Relaxed structures from a DFT study of interstitial H in amorphous InGaZnO4 (cooled at 3 K/ps)

They can include metastable forms and reference structures, such as a clean host or a free molecule. Learned potentials proposed many of the starting structures, and made any amorphous part.

A periodic cell (Ga24HIn24O96Zn24, charge -1), relaxed in r2SCAN:
169
Lattice="12.9457 0 0 0 12.9457 0 0 0 12.9457" pbc="T T T"
Zn 3.475 4.866 0.028
Zn 3.394 7.937 0.007
O 5.465 1.116 0.122
O 2.308 6.318 0.065
In 11.13 8.414 0.092
Zn 1.016 2.393 0.284
O 5.237 7.861 0.342
O 8.2 12.897 0.259
O 12.451 6.655 0.48
Ga 4.636 12.413 0.674
O 5.154 4.295 0.815
O 9.516 7.407 0.796
In 2.268 10.402 0.842
Zn 12.326 11.405 0.924
Ga 9.81 0.521 0.971
Ga 12.03 4.844 0.956
Zn 7.22 1.684 1.211
O 12.295 9.478 1.398
O 7.657 9.944 1.406
In 4.302 2.412 1.526
In 6.388 5.819 1.451
Ga 9.474 3.686 1.617
Zn 5.799 9.32 1.619
O 4.335 10.748 1.618
O 10.889 12.303 1.825
In 1.187 6.824 1.948
Ga 8.657 8.508 1.966
O 2.434 8.573 1.966
O 1.132 11.664 2
O 3.775 0.441 2.077
O 0.85 1.925 2.116
O 7.968 4.545 2.131
O 9.194 1.882 2.201
O 0.602 4.863 2.16
O 7.135 7.555 2.323
O 10.989 4.308 2.422
Zn 1.93 0.44 2.584
O 6.109 2.122 2.715
Ga 1.251 3.426 3.065
O 3.134 3.445 3.072
O 3.016 6.272 3.114
Ga 11.836 9.116 3.123
O 9.92 9.035 3.283
O 12.794 7.588 3.449
O 5.723 5.563 3.526
Ga 3.325 8.049 3.539
O 4.972 8.839 3.528
Zn 4.584 10.846 3.629
Zn 11.052 12.052 3.668
Ga 4 4.902 3.828
Ga 5.9 0.874 4.007
Zn 1.082 11.251 3.973
O 12.245 10.589 4.129
Zn 9.344 1.682 4.249
In 7.708 4.617 4.154
O 6.005 12.004 4.189
Zn 11.424 4.369 4.298
In 6.593 7.561 4.333
O 1.357 0.224 4.57
O 0.177 3.385 4.598
O 8.48 6.532 4.581
O 2.912 10.93 4.707
O 11.096 0.714 4.899
O 9.543 3.556 4.901
Ga 9.221 9.633 4.942
O 7.572 1.098 5.004
O 4.39 1.303 5.003
O 9.445 11.496 5.005
O 2.357 8.031 5.078
O 7.425 9.422 5.076
In 0.393 7.137 5.386
O 11.424 5.973 5.46
Zn 7.449 11.975 5.545
In 0.176 1.601 5.594
O 3.929 4.438 5.623
O 6.765 4.117 5.843
Ga 9.774 6.742 5.846
In 3.081 12.79 5.875
Ga 3.904 2.687 6.153
O 5.701 7.3 6.174
O 10.04 8.553 6.203
Ga 10.482 12.464 6.263
Zn 6.879 2.261 6.409
In 2.257 9.623 6.406
In 5.689 9.431 6.526
O 2.311 1.891 6.692
O 0.37 8.716 6.744
Ga 9.486 3.821 6.774
In 5.452 5.368 6.879
O 0.896 5.774 6.893
O 11.598 11.223 6.981
O 9.152 5.595 7.194
O 1.837 11.524 7.198
O 11.237 3.633 7.321
Zn 12.007 5.405 7.424
O 5.231 2.472 7.46
O 7.751 11.896 7.465
O 10.053 0.64 7.605
O 8.318 2.701 7.623
O 12.876 1.125 7.664
In 11.509 9.199 7.723
O 4.368 12.72 7.67
H 8.755 8.27 7.81
O 3.386 8.482 7.852
In 2.162 6.731 8.14
O 3.819 5.51 8.304
O 11.343 7.116 8.271
Zn 6.048 11.722 8.298
Zn 11.192 2.004 8.379
In 12.939 11.993 8.365
O 8.083 8.054 8.477
In 1.638 1.822 8.726
Zn 3.065 11.776 8.741
O 6.426 5.397 8.818
O 6.087 9.787 8.898
Ga 4.969 1.37 8.966
In 8.38 5.991 9.11
In 9.23 12.382 9.084
O 9.958 9.963 9.17
Ga 7.772 2.722 9.342
Ga 4.497 8.895 9.279
O 0.029 10.078 9.309
Ga 8.019 9.561 9.662
O 1.568 12.67 9.663
O 3.4 1.74 9.758
Ga 4.873 5.677 9.774
O 1.362 3.5 9.921
O 11.321 12.467 9.914
O 5.594 12.777 9.937
O 1.851 7.48 10.006
O 3.456 10.292 9.983
O 6.151 2.412 10.119
O 8.684 4.117 10.096
Ga 11.23 6.947 10.063
O 8.603 1.232 10.225
O 11.402 2.627 10.227
Zn 1.583 9.419 10.321
O 5.001 7.472 10.408
O 8.041 11.332 10.426
O 12.462 5.625 10.454
O 9.548 6.712 10.679
Ga 12.718 3.828 10.756
In 11.432 10.488 10.757
Zn 3.065 3.12 10.992
O 12.013 8.27 11.145
Zn 4.627 11.41 11.053
Zn 11.824 0.836 11.248
O 4.475 4.585 11.163
O 7.521 8.892 11.361
In 6.881 0.641 11.483
In 9.604 2.869 11.527
Ga 1.478 12.533 11.538
In 0.78 6.888 11.659
O 0.693 1.188 11.791
Ga 6.308 7.63 11.785
Zn 6.198 3.857 11.944
O 0.141 11.334 12.071
O 1.974 9.018 12.232
O 7.031 5.962 12.282
Zn 9.013 6.033 12.415
O 10.188 10.254 12.414
O 5.92 11.531 12.428
O 3.068 11.995 12.38
In 8.066 10.787 12.51
O 7.678 2.738 12.552
O 12.849 3.85 12.585
O 10.677 1.47 12.653
O 2.877 2.992 12.927
O 10.074 4.446 12.944

A periodic cell (Ga24HIn24O96Zn24, charge -1), relaxed in HSE06:
169
Lattice="12.9457 0 0 0 12.9457 0 0 0 12.9457" pbc="T T T"
O 10.047 4.433 0.001
Zn 3.482 4.869 0.012
Zn 3.377 7.933 0.02
O 5.454 1.114 0.104
O 2.298 6.315 0.07
In 11.128 8.424 0.085
Zn 1.027 2.4 0.272
O 5.225 7.898 0.325
O 8.193 12.892 0.255
O 12.459 6.657 0.495
Ga 4.623 12.421 0.663
O 5.158 4.303 0.815
O 9.527 7.417 0.787
In 2.287 10.405 0.854
Zn 12.327 11.397 0.932
Ga 9.802 0.519 0.966
Ga 12.045 4.849 0.969
Zn 7.215 1.663 1.201
O 12.263 9.475 1.404
O 7.658 9.928 1.385
In 4.299 2.415 1.512
In 6.415 5.792 1.468
Ga 9.48 3.685 1.625
Zn 5.791 9.336 1.602
O 4.328 10.766 1.627
O 10.885 12.313 1.822
O 3.751 0.459 2.038
In 1.191 6.824 1.963
Ga 8.656 8.502 1.959
O 2.434 8.567 1.969
O 1.138 11.648 2.001
O 0.866 1.937 2.106
O 9.2 1.883 2.194
O 7.975 4.527 2.167
O 0.604 4.871 2.18
O 7.148 7.533 2.322
O 10.993 4.316 2.418
Zn 1.918 0.437 2.58
O 6.089 2.086 2.693
Ga 1.26 3.426 3.065
O 3.141 3.46 3.058
O 3.013 6.279 3.142
Ga 11.826 9.111 3.127
O 9.911 9.028 3.287
O 5.728 5.559 3.525
O 12.805 7.598 3.46
Ga 3.327 8.054 3.543
O 4.974 8.84 3.516
Zn 4.585 10.848 3.643
Zn 11.036 12.046 3.665
Ga 4.006 4.904 3.83
Ga 5.895 0.874 4.013
Zn 1.078 11.252 3.979
O 12.239 10.589 4.116
Zn 9.344 1.693 4.246
In 7.725 4.641 4.179
O 6.011 12.009 4.192
Zn 11.443 4.377 4.296
In 6.597 7.565 4.322
O 1.358 0.223 4.576
O 0.182 3.358 4.594
O 8.482 6.541 4.602
O 2.911 10.94 4.725
O 11.094 0.704 4.906
O 9.549 3.564 4.909
Ga 9.217 9.626 4.945
O 7.565 1.116 4.996
O 4.379 1.289 5.002
O 9.446 11.487 5.022
O 2.351 8.065 5.072
O 7.428 9.405 5.073
In 0.402 7.172 5.396
O 11.438 5.984 5.456
Zn 7.459 11.998 5.549
In 0.178 1.585 5.589
O 3.945 4.42 5.619
O 6.767 4.139 5.849
Ga 9.789 6.747 5.852
In 3.076 12.786 5.888
O 5.685 7.299 6.143
Ga 3.91 2.673 6.154
O 10.044 8.554 6.205
Ga 10.489 12.459 6.271
Zn 6.897 2.284 6.412
In 2.263 9.626 6.422
In 5.671 9.435 6.491
O 2.317 1.886 6.695
O 0.359 8.756 6.723
Ga 9.508 3.825 6.779
In 5.447 5.385 6.865
O 0.911 5.82 6.898
O 11.603 11.226 6.996
O 9.181 5.598 7.201
O 1.835 11.521 7.204
O 11.251 3.64 7.329
O 5.237 2.441 7.444
Zn 12.024 5.415 7.414
O 7.746 11.933 7.471
O 10.06 0.631 7.614
O 8.335 2.715 7.626
O 12.885 1.118 7.653
In 11.511 9.204 7.726
O 4.364 12.71 7.676
H 8.764 8.262 7.822
O 3.357 8.478 7.875
In 2.171 6.724 8.171
O 3.829 5.52 8.301
O 11.373 7.127 8.277
Zn 6.054 11.706 8.313
Zn 11.204 2.003 8.377
In 12.937 11.988 8.375
O 8.103 8.04 8.492
In 1.637 1.817 8.717
Zn 3.056 11.773 8.746
O 6.43 5.415 8.795
O 6.101 9.777 8.893
Ga 4.965 1.351 8.952
In 8.382 5.975 9.1
In 9.219 12.393 9.087
O 9.97 9.942 9.169
Ga 7.77 2.711 9.338
Ga 4.512 8.899 9.265
O 0.027 10.082 9.322
O 3.397 1.745 9.728
Ga 8.031 9.547 9.667
O 1.558 12.675 9.665
Ga 4.889 5.685 9.764
O 1.343 3.474 9.918
O 11.311 12.463 9.91
O 5.59 12.773 9.944
O 1.833 7.462 10.028
O 3.469 10.286 9.978
O 6.147 2.395 10.093
O 8.657 4.109 10.105
Ga 11.238 6.942 10.062
O 8.586 1.224 10.225
O 11.388 2.633 10.233
Zn 1.588 9.406 10.331
O 5.014 7.474 10.396
O 8.057 11.315 10.417
O 12.464 5.62 10.47
O 9.558 6.677 10.658
In 11.421 10.491 10.749
Ga 12.709 3.822 10.762
Zn 3.074 3.119 10.97
O 4.482 4.592 11.147
Zn 4.627 11.408 11.059
Zn 11.813 0.837 11.248
O 12.009 8.257 11.156
O 7.522 8.888 11.361
In 6.865 0.656 11.479
In 9.586 2.869 11.53
Ga 1.461 12.525 11.54
In 0.767 6.879 11.675
O 0.682 1.175 11.803
Ga 6.302 7.638 11.791
Zn 6.198 3.868 11.951
O 0.111 11.348 12.065
O 1.976 9.04 12.248
O 7.027 5.977 12.307
Zn 9.017 6.041 12.407
O 10.177 10.244 12.391
O 5.914 11.527 12.438
O 3.053 11.988 12.375
O 7.661 2.723 12.539
In 8.06 10.788 12.5
O 10.646 1.464 12.637
O 12.837 3.852 12.592
O 2.887 3 12.909
